Relaxed structures: SiH3Br

In SiH3Br at 4 GPa, every Br atom was replaced by Cl or I. Each began in the structure of SiH3Br, and the atoms and the lattice relaxed at 4 GPa within its symmetry.

SiH3Br (Cmc21), at 4 GPa, relaxed in PBEsol+D3 (GPAW):
{"group": "Cmc2_1", "cell": {"a": 6.446, "b": 5.106, "c": 7.587}, "sites": [["Br", "4a", 0, 0.3497, 0.7073], ["H", "4a", 0, 0.2046, 0.0929], ["H", "8b", 0.1942, 0.1068, 0.394], ["Si", "4a", 0, 0.0403, 0.4882]]}

SiH3Br (Cmc21), at 4 GPa, relaxed in LDA (SIESTA):
{"group": "Cmc2_1", "cell": {"a": 6.204, "b": 4.901, "c": 8.095}, "sites": [["Br", "4a", 0, 0.3297, 0.7098], ["H", "4a", 0, 0.2344, 0.0728], ["H", "8b", 0.2039, 0.1219, 0.4033], ["Si", "4a", 0, 0.036, 0.4871]]}

SiH3Cl (Cmc21), at 4 GPa, relaxed in PBEsol+D3 (GPAW):
{"group": "Cmc2_1", "cell": {"a": 6.256, "b": 4.92, "c": 7.434}, "sites": [["Cl", "4a", 0, 0.3335, 0.7045], ["H", "4a", 0, 0.216, 0.0902], ["H", "8b", 0.199, 0.1136, 0.3946], ["Si", "4a", 0, 0.0461, 0.4924]]}

SiH3Cl (Cmc21), at 4 GPa, relaxed in LDA (SIESTA):
{"group": "Cmc2_1", "cell": {"a": 6.288, "b": 4.87, "c": 7.351}, "sites": [["Cl", "4a", 0, 0.3273, 0.7086], ["H", "4a", 0, 0.2258, 0.0925], ["H", "8b", 0.2011, 0.1162, 0.3935], ["Si", "4a", 0, 0.0376, 0.4881]]}

SiH3I (Cmc21), at 4 GPa, relaxed in HSE06+D3 (VASP) (doubtful: two programs disagree under rVV10):
{"group": "Cmc2_1", "cell": {"a": 6.479, "b": 5.118, "c": 9.288}, "sites": [["H", "4a", 0, 0.206, 0.0467], ["H", "8b", 0.1885, 0.136, 0.4146], ["I", "4a", 0, 0.3408, 0.7079], ["Si", "4a", 0, 0.063, 0.4925]]}

SiH3I (Cmc21), at 4 GPa, relaxed in rVV10 (VASP) (doubtful: two programs disagree under rVV10):
{"group": "Cmc2_1", "cell": {"a": 6.505, "b": 4.928, "c": 9.531}, "sites": [["H", "4a", 0, 0.2064, 0.039], ["H", "8b", 0.1886, 0.159, 0.4166], ["I", "4a", 0, 0.3513, 0.7124], ["Si", "4a", 0, 0.0778, 0.4916]]}

SiH3I (Cmc21), at 4 GPa, relaxed in r2SCAN+D3(BJ) (our DFT code) (doubtful: two programs disagree under rVV10):
{"group": "Cmc2_1", "cell": {"a": 6.511, "b": 4.883, "c": 9.533}, "sites": [["H", "4a", 0, 0.2087, 0.0362], ["H", "8b", 0.1872, 0.1611, 0.4179], ["I", "4a", 0, 0.343, 0.7119], ["Si", "4a", 0, 0.0787, 0.4925]]}

SiH3I (Cmc21), at 4 GPa, relaxed in LDA (SIESTA) (doubtful: it relaxed to a cell whose proportions differ from the given one's by over 8%):
{"group": "Cmc2_1", "cell": {"a": 6.437, "b": 4.616, "c": 9.187}, "sites": [["H", "4a", 0, 0.2483, 0.0446], ["H", "8b", 0.1985, 0.1616, 0.4156], ["I", "4a", 0, 0.3314, 0.7197], ["Si", "4a", 0, 0.0507, 0.4809]]}
